Relaxed structures: Fm-3m CaS(100) on Ibam SiSe2(010)

9 cells of CaS(100) on 4 of SiSe2(010), with [01-1] along [001]; the film is strained by −0.4% and −3.0% in the plane and +0.8% along its normal. The learned potential PET-MAD placed the film on the substrate, for up to three pairs of terminations. DFT then relaxed up to 6 Å on each side of the interface, with the rest of the substrate held and the rest of the film rigid, and the same atoms of each slab alone.

The interface (63 Ca, 63 S, 64 Se and 32 Si atoms), relaxed in r2SCAN+rVV10:
222
Lattice="11.7015 0 0 0 12.0155 0 0 0 50.4" pbc="T T F"
Se 2.925 1.771 6.502
Se 8.775 1.771 6.502
Se 5.848 4.267 6.512
Se 11.699 4.267 6.512
Se 2.925 7.778 6.502
Se 8.775 7.778 6.502
Se 5.848 10.275 6.512
Se 11.699 10.275 6.512
Si 1.46 3.014 7.729
Si 4.387 3.014 7.732
Si 7.31 3.014 7.729
Si 10.238 3.014 7.732
Si 1.46 9.021 7.729
Si 4.387 9.022 7.732
Si 7.31 9.021 7.729
Si 10.238 9.022 7.732
Se 0 1.739 8.933
Se 5.85 1.739 8.933
Se 2.922 4.278 8.941
Se 8.773 4.278 8.941
Se 0 7.747 8.933
Se 5.85 7.747 8.933
Se 2.922 10.286 8.941
Se 8.773 10.286 8.941
Se 2.925 1.283 11.396
Se 8.776 1.283 11.396
Se 0 4.725 11.396
Se 5.851 4.725 11.396
Se 2.925 7.29 11.396
Se 8.776 7.29 11.396
Se 0 10.733 11.396
Se 5.851 10.733 11.396
Si 1.463 0 12.592
Si 4.388 0 12.592
Si 7.314 0 12.592
Si 10.239 0 12.592
Si 1.463 6.008 12.592
Si 4.388 6.008 12.592
Si 7.314 6.008 12.592
Si 10.239 6.008 12.592
Se 0 1.283 13.788
Se 5.851 1.283 13.788
Se 2.925 4.725 13.788
Se 8.776 4.725 13.788
Se 0 7.29 13.788
Se 5.851 7.29 13.788
Se 2.925 10.733 13.788
Se 8.776 10.733 13.788
Se 2.925 1.721 16.216
Se 8.776 1.721 16.216
Se 0 4.287 16.216
Se 5.851 4.287 16.216
Se 2.925 7.729 16.216
Se 8.776 7.729 16.216
Se 0 10.294 16.216
Se 5.851 10.294 16.216
Si 1.463 3.004 17.413
Si 4.388 3.004 17.413
Si 7.314 3.004 17.413
Si 10.239 3.004 17.413
Si 1.463 9.012 17.413
Si 4.388 9.012 17.413
Si 7.314 9.012 17.413
Si 10.239 9.012 17.413
Se 0 1.721 18.609
Se 5.851 1.721 18.609
Se 2.925 4.287 18.609
Se 8.776 4.287 18.609
Se 0 7.729 18.609
Se 5.851 7.729 18.609
Se 2.925 10.294 18.609
Se 8.776 10.294 18.609
Se 0.006 4.862 20.797
Se 3.154 1.24 20.964
Se 8.567 1.235 20.957
Se 0.013 10.878 20.983
Se 5.847 4.501 21.154
Se 3.158 7.229 21.217
Se 8.546 7.223 21.206
Se 5.858 10.569 21.554
Si 1.461 0.229 22.114
Si 10.26 0.226 22.108
Si 1.458 6.016 22.132
Si 10.245 6.013 22.124
Si 4.377 5.709 22.431
Si 7.326 5.706 22.424
Si 4.382 0.04 22.485
Si 7.34 0.037 22.48
Se 0.007 1.704 23.051
Se 11.698 7.387 23.199
Se 2.67 4.513 23.382
Se 9.034 4.508 23.371
Se 5.864 1.346 23.665
Se 2.682 11.131 23.704
Se 9.04 11.125 23.696
Se 5.856 6.564 23.961
S 0.018 10.638 26.627
Ca 1.975 0.63 26.72
Ca 9.762 0.63 26.719
S 0.018 2.646 26.684
S 3.921 2.639 26.656
S 7.816 2.638 26.656
S 3.9 6.658 26.732
S 7.837 6.658 26.729
Ca 5.869 0.626 26.779
Ca 1.968 4.644 26.753
Ca 5.868 4.649 26.755
Ca 9.768 4.644 26.752
S 0.018 6.637 26.757
Ca 1.962 8.639 26.813
Ca 5.869 8.64 26.823
Ca 9.775 8.639 26.812
S 3.942 10.623 26.758
S 7.796 10.623 26.76
Ca 0.018 2.636 29.544
Ca 3.916 2.635 29.546
Ca 7.821 2.635 29.546
Ca 0.018 10.656 29.548
S 1.967 0.632 29.554
S 5.869 0.641 29.586
S 9.77 0.633 29.554
S 1.972 4.633 29.577
S 5.869 4.637 29.565
S 9.765 4.633 29.576
Ca 0.018 6.631 29.577
Ca 3.915 6.637 29.575
Ca 7.823 6.637 29.574
S 1.963 8.649 29.592
S 5.869 8.637 29.604
S 9.775 8.649 29.592
Ca 3.92 10.649 29.58
Ca 7.817 10.649 29.581
Ca 1.968 0.633 32.424
Ca 5.869 0.633 32.424
Ca 9.769 0.633 32.424
S 0.018 2.636 32.424
S 3.918 2.636 32.424
S 7.819 2.636 32.424
Ca 1.968 4.638 32.424
Ca 5.869 4.638 32.424
Ca 9.769 4.638 32.424
S 0.018 6.641 32.424
S 3.918 6.641 32.424
S 7.819 6.641 32.424
Ca 1.968 8.643 32.424
Ca 5.869 8.643 32.424
Ca 9.769 8.643 32.424
S 0.018 10.646 32.424
S 3.918 10.646 32.424
S 7.819 10.646 32.424
S 1.968 0.633 35.288
S 5.869 0.633 35.288
S 9.769 0.633 35.288
Ca 0.018 2.636 35.288
Ca 3.918 2.636 35.288
Ca 7.819 2.636 35.288
S 1.968 4.638 35.288
S 5.869 4.638 35.288
S 9.769 4.638 35.288
Ca 0.018 6.641 35.288
Ca 3.918 6.641 35.288
Ca 7.819 6.641 35.288
S 1.968 8.643 35.288
S 5.869 8.643 35.288
S 9.769 8.643 35.288
Ca 0.018 10.646 35.288
Ca 3.918 10.646 35.288
Ca 7.819 10.646 35.288
Ca 1.968 0.633 38.153
Ca 5.869 0.633 38.153
Ca 9.769 0.633 38.153
S 0.018 2.636 38.153
S 3.918 2.636 38.153
S 7.819 2.636 38.153
Ca 1.968 4.638 38.153
Ca 5.869 4.638 38.153
Ca 9.769 4.638 38.153
S 0.018 6.641 38.153
S 3.918 6.641 38.153
S 7.819 6.641 38.153
Ca 1.968 8.643 38.153
Ca 5.869 8.643 38.153
Ca 9.769 8.643 38.153
S 0.018 10.646 38.153
S 3.918 10.646 38.153
S 7.819 10.646 38.153
S 1.971 0.634 40.992
S 5.872 0.634 40.992
S 9.772 0.634 40.992
Ca 0.023 2.637 41.023
Ca 3.923 2.637 41.023
Ca 7.824 2.637 41.023
S 1.971 4.639 40.992
S 5.872 4.639 40.992
S 9.772 4.639 40.992
Ca 0.023 6.642 41.023
Ca 3.923 6.642 41.023
Ca 7.824 6.642 41.023
S 1.971 8.644 40.992
S 5.872 8.644 40.992
S 9.772 8.644 40.992
Ca 0.023 10.647 41.023
Ca 3.923 10.647 41.023
Ca 7.824 10.647 41.023
Ca 1.972 0.632 43.803
Ca 5.872 0.632 43.803
Ca 9.773 0.632 43.803
Ca 1.972 4.637 43.803
Ca 5.872 4.637 43.803
Ca 9.773 4.637 43.803
Ca 1.972 8.642 43.803
Ca 5.872 8.642 43.803
Ca 9.773 8.642 43.803
S 0.021 2.635 43.887
S 3.922 2.635 43.887
S 7.822 2.635 43.887
S 0.021 6.64 43.887
S 3.922 6.64 43.887
S 7.822 6.64 43.887
S 0.021 10.645 43.887
S 3.922 10.645 43.887
S 7.822 10.645 43.887

The strained slab of Fm-3m CaS(100) alone (63 Ca and 63 S atoms), relaxed in r2SCAN+rVV10:
126
Lattice="11.7015 0 0 0 12.0155 0 0 0 30.24" pbc="T T F"
S 0.02 2.638 6.522
S 3.92 2.638 6.522
S 7.821 2.638 6.522
S 0.02 6.643 6.522
S 3.92 6.643 6.522
S 7.821 6.643 6.522
S 0.02 10.648 6.522
S 3.92 10.648 6.522
S 7.821 10.648 6.522
Ca 1.97 0.635 6.616
Ca 5.87 0.635 6.617
Ca 9.771 0.635 6.616
Ca 1.97 4.641 6.616
Ca 5.87 4.64 6.617
Ca 9.771 4.64 6.617
Ca 1.97 8.646 6.617
Ca 5.87 8.646 6.617
Ca 9.771 8.646 6.617
S 1.969 0.636 9.411
S 5.87 0.636 9.411
S 9.77 0.636 9.411
Ca 0.019 2.639 9.389
Ca 3.919 2.639 9.389
Ca 7.82 2.639 9.389
S 1.969 4.641 9.411
S 5.87 4.641 9.411
S 9.77 4.641 9.411
Ca 0.019 6.644 9.389
Ca 3.919 6.644 9.389
Ca 7.82 6.644 9.389
S 1.969 8.647 9.411
S 5.87 8.647 9.411
S 9.77 8.647 9.411
Ca 0.019 10.649 9.389
Ca 3.919 10.649 9.389
Ca 7.82 10.649 9.389
Ca 1.968 0.637 12.254
Ca 5.869 0.637 12.254
Ca 9.77 0.637 12.254
S 0.018 2.64 12.254
S 3.919 2.64 12.254
S 7.819 2.64 12.254
Ca 1.968 4.643 12.254
Ca 5.869 4.643 12.254
Ca 9.77 4.643 12.254
S 0.018 6.645 12.254
S 3.919 6.645 12.254
S 7.819 6.645 12.254
Ca 1.968 8.648 12.254
Ca 5.869 8.648 12.254
Ca 9.77 8.648 12.254
S 0.018 10.65 12.254
S 3.919 10.65 12.254
S 7.819 10.65 12.254
S 1.968 0.637 15.118
S 5.869 0.637 15.118
S 9.77 0.637 15.118
Ca 0.018 2.64 15.118
Ca 3.919 2.64 15.118
Ca 7.819 2.64 15.118
S 1.968 4.643 15.118
S 5.869 4.643 15.118
S 9.77 4.643 15.118
Ca 0.018 6.645 15.118
Ca 3.919 6.645 15.118
Ca 7.819 6.645 15.118
S 1.968 8.648 15.118
S 5.869 8.648 15.118
S 9.77 8.648 15.118
Ca 0.018 10.65 15.118
Ca 3.919 10.65 15.118
Ca 7.819 10.65 15.118
Ca 1.968 0.637 17.983
Ca 5.869 0.637 17.983
Ca 9.77 0.637 17.983
S 0.018 2.64 17.983
S 3.919 2.64 17.983
S 7.819 2.64 17.983
Ca 1.968 4.643 17.983
Ca 5.869 4.643 17.983
Ca 9.77 4.643 17.983
S 0.018 6.645 17.983
S 3.919 6.645 17.983
S 7.819 6.645 17.983
Ca 1.968 8.648 17.983
Ca 5.869 8.648 17.983
Ca 9.77 8.648 17.983
S 0.018 10.65 17.983
S 3.919 10.65 17.983
S 7.819 10.65 17.983
S 1.972 0.638 20.822
S 5.872 0.638 20.822
S 9.773 0.638 20.822
S 1.972 4.643 20.822
S 5.872 4.643 20.822
S 9.773 4.643 20.822
S 1.972 8.649 20.822
S 5.872 8.649 20.822
S 9.773 8.649 20.822
Ca 0.023 2.641 20.853
Ca 3.924 2.641 20.853
Ca 7.824 2.641 20.853
Ca 0.023 6.647 20.853
Ca 3.924 6.647 20.853
Ca 7.824 6.647 20.853
Ca 0.023 10.652 20.853
Ca 3.924 10.652 20.853
Ca 7.824 10.652 20.853
Ca 1.972 0.636 23.633
Ca 5.873 0.636 23.633
Ca 9.773 0.636 23.633
Ca 1.972 4.641 23.633
Ca 5.873 4.641 23.633
Ca 9.773 4.641 23.633
Ca 1.972 8.646 23.633
Ca 5.873 8.646 23.633
Ca 9.773 8.646 23.633
S 0.022 2.639 23.717
S 3.922 2.639 23.717
S 7.823 2.639 23.717
S 0.022 6.644 23.717
S 3.922 6.644 23.717
S 7.823 6.644 23.717
S 0.022 10.649 23.717
S 3.922 10.649 23.717
S 7.823 10.649 23.717
